Relaxed crystal structures

BaSr2Sb2 (P-3m1), relaxed in r2SCAN+rVV10:
{"group": "P-3m1", "cell": {"a": 5.442, "c": 8.195}, "sites": [["Ba", "1a", 0, 0, 0], ["Sr", "2d", "1/3", "2/3", 0.3485], ["Sb", "2d", "1/3", "2/3", 0.765]]}

Tl2BaS2 (R-3m), relaxed in r2SCAN:
{"group": "R-3m", "cell": {"a": 4.408, "c": 28.587}, "sites": [["Ba", "3a", 0, 0, 0], ["S", "6c", 0, 0, 0.3984], ["Tl", "6c", 0, 0, 0.2127]]}

BaMg2Si2 (I4/mmm), relaxed in r2SCAN+rVV10:
{"group": "I4/mmm", "cell": {"a": 4.639, "c": 10.991}, "sites": [["Ba", "2a", 0, 0, 0], ["Mg", "4d", 0, 0.5, 0.25], ["Si", "4e", 0, 0, 0.3878]]}

Li2BaP2 (I4/mmm), relaxed in r2SCAN+rVV10:
{"group": "I4/mmm", "cell": {"a": 4.435, "c": 10.037}, "sites": [["Ba", "2a", 0, 0, 0], ["Li", "4d", 0, 0.5, 0.25], ["P", "4e", 0, 0, 0.3863]]}

Na2BaP2 (I4/mmm), relaxed in r2SCAN:
{"group": "I4/mmm", "cell": {"a": 4.592, "c": 11.735}, "sites": [["Ba", "2a", 0, 0, 0], ["Na", "4d", 0, 0.5, 0.25], ["P", "4e", 0, 0, 0.403]]}

Na2BaP2 (I4/mmm), relaxed in r2SCAN+rVV10:
{"group": "I4/mmm", "cell": {"a": 4.572, "c": 11.679}, "sites": [["Ba", "2a", 0, 0, 0], ["Na", "4d", 0, 0.5, 0.25], ["P", "4e", 0, 0, 0.4027]]}

BaMg2Sb2 (I4/mmm), relaxed in r2SCAN+rVV10:
{"group": "I4/mmm", "cell": {"a": 4.55, "c": 14.72}, "sites": [["Ba", "2a", 0, 0, 0], ["Mg", "4d", 0, 0.5, 0.25], ["Sb", "4e", 0, 0, 0.3685]]}
